Relaxed surfaces of Ni2GaO4 (Pmma)

Miller indices refer to the conventional cell with roughly a = 5.8 Å, b = 8.8 Å, c = 8.1 Å. A slab's termination, or an adsorbate's site, needn't be the most stable one. Unless it was free, the lattice is the bulk crystal's, which may come from another functional.

A (010) slab (24 Ga, 48 Ni and 96 O atoms, net moment 11.9 μB), relaxed in r2SCAN:
168
Lattice="5.7561 0 0 -0.0005 16.2449 0 0 0 31.6937" pbc="T T F"
O 4.322 12.14 6.988
O 1.433 12.227 6.988
Ni 4.338 10.328 7.168
Ni 1.417 14.039 7.168
O 4.329 8.328 7.335
O 1.427 16.039 7.335
O 2.962 1.783 8.422
O 2.794 6.34 8.422
O 5.694 1.788 8.489
O 0.062 6.334 8.489
Ni 2.935 8.187 8.537
Ni 5.712 8.186 8.55
O 2.919 10.055 8.488
O 5.737 10.059 8.513
Ga 1.454 11.208 8.48
Ga 4.301 13.159 8.48
O 0.018 14.308 8.513
O 2.836 14.312 8.488
Ni 0.043 16.181 8.55
Ni 2.82 16.18 8.537
Ga 1.462 2.645 8.87
Ga 4.294 5.477 8.87
O 1.448 8.166 9.762
O 4.308 16.201 9.762
Ni 4.301 1.999 9.862
O 4.322 4.019 9.911
O 1.434 4.103 9.911
Ni 1.455 6.123 9.862
O 4.324 8.203 9.986
Ni 4.323 10.175 10.007
Ni 1.433 14.192 10.007
O 1.431 16.164 9.986
O 1.446 12.195 10.061
O 4.309 12.173 10.061
O 2.895 2.047 11.326
Ni 0 4.061 11.345
O 2.861 6.076 11.326
O 5.627 2.034 11.446
Ni 2.878 4.061 11.362
O 0.129 6.088 11.446
Ga 1.422 9.134 11.416
O 2.894 10.285 11.435
Ni 0 12.184 11.415
Ni 2.878 12.184 11.435
O 2.862 14.083 11.435
Ga 4.333 15.234 11.416
Ga 1.414 0.968 11.53
Ga 4.342 7.154 11.53
O 5.647 10.186 11.54
O 0.109 14.182 11.54
Ni 4.296 2.019 12.846
O 4.321 3.921 12.759
O 1.435 4.201 12.759
Ni 1.46 6.104 12.846
O 4.318 12.068 12.823
O 1.438 12.299 12.823
O 4.307 0.113 12.911
O 1.449 8.01 12.911
Ni 4.312 10.161 12.937
Ni 1.443 14.206 12.937
O 4.317 8.262 13.009
O 1.438 16.105 13.009
O 2.968 2.023 14.238
O 2.788 6.099 14.238
Ga 1.434 3.097 14.256
Ga 4.322 5.025 14.256
O 2.978 10.149 14.323
Ga 1.444 11.205 14.332
Ga 4.312 13.162 14.332
O 2.778 14.219 14.323
Ni 2.883 0 14.403
O 5.675 2.028 14.386
O 0.081 6.095 14.386
Ni 0.014 8.127 14.391
Ni 2.873 8.122 14.403
Ni 5.741 16.24 14.391
O 5.679 10.155 14.465
O 0.076 14.212 14.465
O 4.307 0.276 15.827
Ni 4.317 2.16 15.809
O 4.314 4.044 15.816
O 1.442 4.079 15.816
Ni 1.439 5.962 15.809
O 1.449 7.846 15.827
O 4.319 8.401 15.873
Ni 4.323 10.286 15.88
O 1.439 12.199 15.886
O 4.316 12.169 15.886
Ni 1.433 14.081 15.88
O 1.436 15.966 15.873
O 2.953 2.015 17.223
O 2.803 6.107 17.223
Ni 0.004 -0.001 17.297
Ni 2.864 0.005 17.312
Ni 2.892 8.118 17.312
Ni 5.751 8.123 17.297
O 2.96 10.134 17.3
O 2.795 14.233 17.3
O 5.657 2.018 17.363
Ga 1.435 3.073 17.36
Ga 4.321 5.05 17.36
O 0.099 6.105 17.363
O 5.667 10.138 17.45
Ga 1.445 11.21 17.44
Ga 4.31 13.157 17.44
O 0.089 14.23 17.45
O 4.314 0.132 18.682
Ni 4.32 2.038 18.75
Ni 1.436 6.085 18.75
O 1.442 7.99 18.682
O 4.325 8.228 18.78
Ni 4.338 10.14 18.844
Ni 1.417 14.227 18.844
O 1.431 16.14 18.78
O 4.314 3.952 18.863
O 1.442 4.171 18.863
O 4.311 12.049 18.931
O 1.444 12.319 18.931
O 2.983 2.067 20.15
O 5.734 2.162 20.25
Ni 0 4.061 20.247
O 0.022 5.96 20.25
O 2.773 6.055 20.15
Ga 1.463 9.098 20.163
O 3.003 10.161 20.243
O 2.752 14.206 20.243
Ga 4.293 15.269 20.163
Ga 1.454 1.014 20.279
Ni 2.878 4.061 20.269
Ga 4.302 7.109 20.279
Ni 0 12.184 20.329
Ni 2.878 12.184 20.347
O 5.733 10.169 20.356
O 0.022 14.199 20.356
O 4.324 4.048 21.621
O 1.432 4.074 21.621
O 4.311 0.081 21.706
Ni 4.312 2.053 21.679
Ni 1.444 6.07 21.679
O 1.444 8.042 21.706
Ni 4.331 10.125 21.834
O 4.311 12.148 21.782
O 1.444 12.219 21.782
Ni 1.424 14.243 21.834
O 1.432 0.041 21.93
O 4.324 8.081 21.93
Ga 1.417 10.766 22.83
Ga 4.339 13.602 22.83
Ni 2.925 0.067 23.143
Ni 2.831 8.056 23.143
Ni 5.7 0.068 23.154
O 2.896 1.944 23.162
O 5.723 1.938 23.186
Ga 1.427 3.095 23.207
Ga 4.329 5.027 23.207
O 0.033 6.184 23.186
O 2.86 6.179 23.162
Ni 0.056 8.055 23.154
O 2.938 9.906 23.214
O 2.817 14.462 23.214
O 5.674 9.901 23.275
O 0.082 14.466 23.275
O 4.309 0.206 24.366
O 1.447 7.916 24.366
Ni 4.302 2.19 24.517
Ni 1.453 5.933 24.517
O 4.31 3.995 24.691
O 1.445 4.127 24.691

A (010) slab (24 Ga, 48 Ni and 96 O atoms, net moment 13.3 μB), relaxed in r2SCAN:
168
Lattice="5.7561 0 0 -0.0005 16.2449 0 0 0 31.6937" pbc="T T F"
O 4.326 12.128 7.004
O 1.429 12.239 7.004
Ni 4.322 10.327 7.176
Ni 1.433 14.04 7.176
O 4.314 8.329 7.328
O 1.441 16.038 7.328
O 2.97 1.785 8.413
O 2.786 6.338 8.413
O 5.699 1.795 8.474
O 0.057 6.328 8.474
Ni 2.924 8.187 8.534
Ni 5.703 8.181 8.541
O 2.905 10.059 8.504
O 5.725 10.053 8.523
Ga 1.433 11.21 8.494
Ga 4.322 13.157 8.494
O 0.031 14.314 8.523
O 2.85 14.308 8.504
Ni 0.052 16.186 8.541
Ni 2.831 16.181 8.534
Ga 1.469 2.642 8.867
Ga 4.287 5.481 8.867
O 1.434 8.15 9.747
O 4.321 16.217 9.747
Ni 4.31 2.005 9.854
O 4.319 4.024 9.913
O 1.437 4.098 9.913
Ni 1.446 6.118 9.854
O 4.32 8.185 9.976
Ni 4.31 10.161 10.021
Ni 1.446 14.206 10.021
O 1.435 16.183 9.976
O 1.42 12.213 10.064
O 4.336 12.154 10.064
O 2.904 2.055 11.322
Ni 0 4.061 11.347
O 2.852 6.067 11.322
O 5.632 2.038 11.442
Ni 2.878 4.061 11.363
O 0.124 6.085 11.442
Ga 1.425 9.103 11.419
O 2.902 10.194 11.45
Ni 0 12.184 11.42
Ni 2.878 12.184 11.438
O 2.854 14.173 11.45
Ga 4.33 15.264 11.419
Ga 1.42 0.973 11.53
Ga 4.335 7.149 11.53
O 5.652 10.168 11.539
O 0.103 14.199 11.539
O 4.319 3.927 12.762
O 1.437 4.195 12.762
O 4.338 12.056 12.816
O 1.418 12.312 12.816
O 4.319 0.142 12.922
Ni 4.304 2.031 12.851
Ni 1.452 6.091 12.851
O 1.437 7.981 12.922
Ni 4.307 10.145 12.928
Ni 1.448 14.222 12.928
O 4.318 8.243 13.016
O 1.437 16.124 13.016
O 2.976 2.033 14.249
O 2.78 6.09 14.249
Ga 1.44 3.101 14.269
Ga 4.316 5.021 14.269
O 2.973 10.146 14.316
Ga 1.436 11.202 14.316
Ga 4.319 13.165 14.316
O 2.782 14.221 14.316
Ni 2.889 0.005 14.402
Ni 5.747 0.005 14.395
O 5.677 2.038 14.392
O 0.078 6.084 14.392
Ni 0.009 8.117 14.395
Ni 2.867 8.118 14.402
O 5.679 10.143 14.455
O 0.076 14.224 14.455
O 4.316 0.278 15.828
Ni 4.322 2.162 15.818
O 4.313 4.045 15.832
O 1.443 4.078 15.832
Ni 1.434 5.961 15.818
O 1.44 7.844 15.828
O 4.311 8.4 15.872
Ni 4.319 10.288 15.87
O 1.438 12.197 15.871
O 4.317 12.171 15.871
Ni 1.436 14.08 15.87
O 1.445 15.967 15.872
O 2.959 2.006 17.234
O 2.797 6.117 17.234
Ni 2.887 8.128 17.308
Ni 5.744 8.127 17.298
O 2.955 10.142 17.295
O 2.801 14.225 17.295
Ni 0.011 16.24 17.298
Ni 2.869 16.24 17.308
O 5.665 2.016 17.365
Ga 1.445 3.071 17.377
Ga 4.311 5.051 17.377
O 0.091 6.106 17.365
O 5.658 10.147 17.441
Ga 1.438 11.213 17.426
Ga 4.317 13.154 17.426
O 0.098 14.22 17.441
O 4.313 0.11 18.673
O 1.443 8.013 18.673
Ni 4.327 2.021 18.76
Ni 1.429 6.101 18.76
O 4.312 8.258 18.769
Ni 4.329 10.152 18.838
Ni 1.427 14.215 18.838
O 1.444 16.11 18.769
O 4.291 3.941 18.873
O 1.465 4.182 18.873
O 4.313 12.054 18.927
O 1.442 12.314 18.927
O 2.974 2.052 20.154
O 5.721 2.062 20.231
Ni 0 4.061 20.248
O 0.035 6.06 20.231
O 2.782 6.071 20.154
Ga 1.456 9.102 20.163
O 3 10.164 20.249
O 2.755 14.203 20.249
Ga 4.299 15.265 20.163
Ga 1.449 0.983 20.276
Ni 2.878 4.061 20.267
Ga 4.307 7.139 20.276
Ni 0 12.184 20.327
Ni 2.878 12.184 20.344
O 5.723 10.176 20.362
O 0.032 14.191 20.362
O 4.293 4.033 21.621
O 1.462 4.089 21.621
O 4.312 0.06 21.716
Ni 4.323 2.04 21.667
Ni 1.433 6.083 21.667
O 1.444 8.063 21.716
Ni 4.324 10.129 21.839
O 1.442 12.217 21.777
O 4.313 12.15 21.777
Ni 1.432 14.238 21.839
O 1.444 0.026 21.944
O 4.311 8.097 21.944
Ga 1.411 10.764 22.829
Ga 4.344 13.603 22.829
Ni 2.931 0.059 23.151
Ni 5.71 0.064 23.155
O 2.906 1.934 23.164
O 5.735 1.937 23.174
Ga 1.444 3.092 23.195
Ga 4.311 5.03 23.195
O 0.021 6.186 23.174
O 2.85 6.188 23.164
Ni 0.046 8.059 23.155
Ni 2.825 8.063 23.151
O 2.936 9.916 23.224
O 2.819 14.451 23.224
O 5.666 9.908 23.279
O 0.09 14.459 23.279
O 4.321 0.208 24.369
O 1.435 7.915 24.369
Ni 4.318 2.192 24.506
Ni 1.438 5.93 24.506
O 4.323 3.996 24.68
O 1.433 4.127 24.68
